Relaxed structures from a DFT study of Hf(NMe2)4 adsorbed on bare hexagonal La2O3(0001)

They can include metastable forms and reference structures, such as a clean host or a free molecule. Learned potentials proposed many of the starting structures, and made any amorphous part.

A slab (C8H24HfLa36N4O54), relaxed in r2SCAN+rVV10 with the first 45 atoms held:
127
Lattice="11.7859 0 0 -5.893 10.2069 0 0 0 34" pbc="T T F"
O 1.963 1.134 5
O 5.891 1.134 5
O 9.82 1.134 5
O -0.001 4.536 5
O 3.927 4.536 5
O 7.856 4.536 5
O -1.966 7.938 5
O 1.963 7.938 5
O 5.891 7.938 5
La -0.001 2.267 5.603
La 3.928 2.267 5.603
La 7.856 2.267 5.603
La -1.965 5.67 5.603
La 1.963 5.67 5.603
La 5.892 5.67 5.603
La -3.93 9.072 5.603
La -0.001 9.072 5.603
La 3.928 9.072 5.603
O 3.926 0 7.106
O 7.855 0 7.106
O 11.784 0 7.106
O 1.962 3.402 7.106
O 5.891 3.402 7.106
O 9.819 3.402 7.106
O -0.002 6.805 7.106
O 3.926 6.805 7.106
O 7.855 6.805 7.106
La 1.96 1.131 8.585
La 5.888 1.131 8.585
La 9.817 1.131 8.585
La -0.005 4.533 8.585
La 3.924 4.533 8.585
La 7.853 4.533 8.585
La -1.969 7.936 8.585
La 1.96 7.936 8.585
La 5.888 7.936 8.585
O -0.004 2.265 9.241
O 3.924 2.265 9.241
O 7.853 2.265 9.241
O -1.968 5.668 9.241
O 1.96 5.668 9.241
O 5.889 5.668 9.241
O -3.933 9.07 9.241
O -0.004 9.07 9.241
O 3.924 9.07 9.241
O 1.983 1.14 11.024
O 5.874 1.143 11.036
O 9.815 1.107 11.024
O -0.025 4.548 11.024
O 3.915 4.494 11.027
O 7.891 4.545 11.025
O -1.973 7.918 11.033
O 1.976 7.941 11.04
O 5.861 7.964 11.027
La -0.002 2.265 11.705
La 3.92 2.257 11.7
La 7.864 2.27 11.676
La -1.961 5.67 11.696
La 1.957 5.652 11.677
La 5.889 5.668 11.667
La -3.941 9.079 11.678
La -0.007 9.071 11.665
La 3.92 9.076 11.697
O 6.014 3.48 13.133
O 3.935 6.656 13.132
O 7.725 6.868 13.134
O 7.776 0.049 13.161
O 0.042 0.086 13.201
O 9.869 3.309 13.202
O 1.858 3.397 13.196
O 0.066 6.844 13.164
O -1.968 10.108 13.161
La 5.962 1.099 14.631
La 7.803 4.511 14.637
La 3.93 4.585 14.63
La 1.898 7.889 14.623
La 5.932 7.905 14.632
La -1.977 8.009 14.634
La 2.012 1.135 14.727
La 9.796 1.086 14.711
La -0.042 4.576 14.717
O 4.013 2.274 15.022
O -2.026 5.733 15.041
O 3.888 8.996 15.021
O 7.86 2.27 15.32
O 1.965 5.662 15.308
O 5.887 5.67 15.331
O -3.938 9.067 15.319
O -0.001 9.069 15.33
O -0.015 2.269 15.513
H 2.196 3.804 17.206
H 4.626 8.868 17.218
H 6.149 9.759 17.212
H 3.729 2.934 17.275
H 9.358 3.356 17.309
H -2.502 5.114 17.308
N 2.02 1.693 17.421
N -0.541 4.328 17.438
H -0.422 6.436 17.429
H 2.506 10.046 17.421
N 10.308 0.745 17.498
Hf -0.027 2.27 17.623
C 2.711 2.955 17.687
C -1.969 4.258 17.745
C 5.159 9.705 17.688
H 1.082 5.609 17.842
H 3.74 0.557 17.886
H 8.4 1.537 17.905
C 8.951 0.601 17.997
C -0.001 5.569 17.966
H -3.674 9.873 17.962
C 2.678 0.633 18.172
H 5.315 9.455 18.748
H 2.786 3.172 18.762
H -2.16 4.24 18.829
H 8.921 0.282 19.049
H -0.243 5.708 19.029
H 2.639 0.815 19.257
N -0.037 2.306 19.725
H 1.099 4.086 19.821
H 10.626 0.579 20.159
C 0.638 3.346 20.477
C -0.628 1.381 20.666
H 1.434 2.936 21.121
H -0.057 3.885 21.142
H 0.131 0.917 21.319
H 10.439 1.884 21.334

A slab (C8H24HfLa36N4O54), relaxed in r2SCAN+rVV10 with the first 45 atoms held:
127
Lattice="11.7859 0 0 -5.893 10.2069 0 0 0 34" pbc="T T F"
O 1.963 1.134 5
O 5.891 1.134 5
O 9.82 1.134 5
O -0.001 4.536 5
O 3.927 4.536 5
O 7.856 4.536 5
O -1.966 7.938 5
O 1.963 7.938 5
O 5.891 7.938 5
La -0.001 2.267 5.603
La 3.928 2.267 5.603
La 7.856 2.267 5.603
La -1.965 5.67 5.603
La 1.963 5.67 5.603
La 5.892 5.67 5.603
La -3.93 9.072 5.603
La -0.001 9.072 5.603
La 3.928 9.072 5.603
O 3.926 0 7.106
O 7.855 0 7.106
O 11.784 0 7.106
O 1.962 3.402 7.106
O 5.891 3.402 7.106
O 9.819 3.402 7.106
O -0.002 6.805 7.106
O 3.926 6.805 7.106
O 7.855 6.805 7.106
La 1.96 1.131 8.585
La 5.888 1.131 8.585
La 9.817 1.131 8.585
La -0.005 4.533 8.585
La 3.924 4.533 8.585
La 7.853 4.533 8.585
La -1.969 7.936 8.585
La 1.96 7.936 8.585
La 5.888 7.936 8.585
O -0.004 2.265 9.241
O 3.924 2.265 9.241
O 7.853 2.265 9.241
O -1.968 5.668 9.241
O 1.96 5.668 9.241
O 5.889 5.668 9.241
O -3.933 9.07 9.241
O -0.004 9.07 9.241
O 3.924 9.07 9.241
O 1.937 1.14 11.024
O 5.89 1.107 11.024
O 9.832 1.143 11.036
O 0.005 4.494 11.028
O 3.944 4.548 11.024
O 7.814 4.545 11.025
O 1.943 7.941 11.04
O 5.892 7.918 11.033
O -1.942 7.964 11.027
La 0 2.257 11.7
La 3.922 2.265 11.705
La 7.841 2.27 11.676
La -1.97 5.668 11.667
La 1.963 5.652 11.677
La 5.881 5.67 11.695
La -3.925 9.079 11.678
La 0 9.076 11.697
La 3.927 9.071 11.665
O 9.69 3.48 13.134
O -0.015 6.657 13.132
O -3.806 6.868 13.134
O 7.929 0.05 13.162
O 3.877 0.086 13.201
O 5.836 3.309 13.202
O 2.062 3.397 13.196
O 3.853 6.844 13.164
O 5.887 10.108 13.161
La 9.743 1.099 14.631
La 7.902 4.511 14.638
La -0.011 4.585 14.63
La -2.013 7.905 14.632
La 2.021 7.889 14.623
La 5.896 8.008 14.634
La 1.906 1.135 14.727
La 5.908 1.086 14.712
La 3.961 4.576 14.717
O -0.094 2.274 15.02
O 5.945 5.733 15.041
O 0.032 8.996 15.022
O 7.844 2.27 15.322
O -1.967 5.67 15.331
O 1.954 5.662 15.308
O -3.929 9.067 15.319
O 3.92 9.068 15.329
O 3.933 2.269 15.513
H 1.72 3.804 17.202
H -0.709 8.867 17.217
H -2.234 9.757 17.207
H 0.186 2.935 17.274
H 6.345 3.355 17.31
H 6.42 5.114 17.31
N 1.895 1.693 17.419
N 4.458 4.327 17.439
H 4.339 6.436 17.428
H 1.407 10.043 17.431
N 5.392 0.744 17.5
Hf 3.942 2.271 17.623
C 1.205 2.957 17.685
C 5.886 4.258 17.747
C -1.245 9.703 17.686
H 2.835 5.609 17.842
H 0.175 0.558 17.887
H 7.299 1.536 17.91
C 6.747 0.601 18.004
C 3.918 5.569 17.966
H -4.197 9.875 17.964
C 1.237 0.635 18.172
H -1.404 9.452 18.745
H 1.131 3.175 18.76
H 6.077 4.239 18.831
H 4.161 5.71 19.028
H 6.774 0.286 19.056
H 1.276 0.818 19.256
N 3.948 2.306 19.726
H 2.82 4.092 19.821
H 5.059 0.572 20.161
C 3.275 3.349 20.477
C 4.528 1.376 20.667
H 2.476 2.942 21.119
H 3.971 3.884 21.144
H 3.763 0.915 21.315
H 5.247 1.873 21.34

A slab (C8H24HfLa36N4O54), relaxed in r2SCAN+rVV10 with the first 45 atoms held:
127
Lattice="11.7859 0 0 -5.893 10.2069 0 0 0 34" pbc="T T F"
O 1.963 1.134 5
O 5.891 1.134 5
O 9.82 1.134 5
O -0.001 4.536 5
O 3.927 4.536 5
O 7.856 4.536 5
O -1.966 7.938 5
O 1.963 7.938 5
O 5.891 7.938 5
La -0.001 2.267 5.603
La 3.928 2.267 5.603
La 7.856 2.267 5.603
La -1.965 5.67 5.603
La 1.963 5.67 5.603
La 5.892 5.67 5.603
La -3.93 9.072 5.603
La -0.001 9.072 5.603
La 3.928 9.072 5.603
O 3.926 0 7.106
O 7.855 0 7.106
O 11.784 0 7.106
O 1.962 3.402 7.106
O 5.891 3.402 7.106
O 9.819 3.402 7.106
O -0.002 6.805 7.106
O 3.926 6.805 7.106
O 7.855 6.805 7.106
La 1.96 1.131 8.585
La 5.888 1.131 8.585
La 9.817 1.131 8.585
La -0.005 4.533 8.585
La 3.924 4.533 8.585
La 7.853 4.533 8.585
La -1.969 7.936 8.585
La 1.96 7.936 8.585
La 5.888 7.936 8.585
O -0.004 2.265 9.241
O 3.924 2.265 9.241
O 7.853 2.265 9.241
O -1.968 5.668 9.241
O 1.96 5.668 9.241
O 5.889 5.668 9.241
O -3.933 9.07 9.241
O -0.004 9.07 9.241
O 3.924 9.07 9.241
O 5.87 1.138 11.036
O 9.821 1.114 11.039
O 1.989 1.159 11.028
O -0.028 4.544 11.024
O 3.928 4.509 11.024
O 7.867 4.546 11.032
O -1.959 7.897 11.024
O 5.85 7.946 11.027
O 1.98 7.95 11.024
La 0.007 2.275 11.677
La 3.929 2.273 11.7
La 7.851 2.267 11.665
La -1.967 5.66 11.696
La 1.961 5.666 11.705
La 5.877 5.67 11.677
La -3.933 9.069 11.667
La -0.002 9.057 11.676
La 3.917 9.07 11.697
O 0.125 0.06 13.133
O 7.731 6.879 13.134
O -1.975 10.053 13.134
O 7.77 0.037 13.162
O 9.815 3.316 13.163
O 5.973 3.447 13.161
O 1.91 3.489 13.195
O 3.87 6.717 13.202
O 0.1 6.803 13.201
La 1.918 1.099 14.629
La 5.954 1.083 14.63
La 9.827 1.207 14.623
La 7.785 4.504 14.635
La 5.936 7.913 14.632
La -1.974 7.99 14.638
La -0.06 4.544 14.716
La 3.947 4.486 14.725
La 1.989 7.976 14.712
O 3.961 2.184 15.017
O -2.054 5.684 15.039
O 3.97 9.138 15.024
O 0.003 2.264 15.307
O 7.856 2.263 15.33
O 5.888 5.673 15.319
O -3.936 9.07 15.331
O -0.004 9.061 15.322
O 1.951 5.674 15.512
H 1.727 2.989 17.201
H 4.443 6.796 17.211
H 4.451 8.561 17.221
H 3.246 2.095 17.269
H -1.755 6.407 17.307
H -0.194 7.22 17.302
H -1.863 3.945 17.427
N 3.468 4.195 17.416
N -0.095 5.1 17.435
H 2.371 9.805 17.434
N 2.542 7.699 17.502
Hf 1.945 5.68 17.622
C 2.719 2.966 17.682
C -0.746 6.373 17.742
C 3.994 7.679 17.69
H -0.397 3.054 17.842
H 5.311 3.273 17.882
H 0.901 8.952 17.914
C -0.901 4.013 17.964
H 5.323 5.034 17.959
C 1.987 8.943 18.006
C 4.715 4.154 18.168
H 4.291 7.667 18.749
H 2.57 2.792 18.757
H -0.823 6.55 18.825
H -1.143 4.156 19.027
H 2.248 9.124 19.059
H 4.538 4.096 19.253
N 1.91 5.661 19.725
H 0.929 3.791 19.817
H 2.853 7.491 20.163
C 1.346 4.555 20.474
C 2.426 6.628 20.668
H 2.099 4.066 21.114
H 0.535 4.889 21.144
H 3.209 6.196 21.312
H 1.636 6.998 21.343
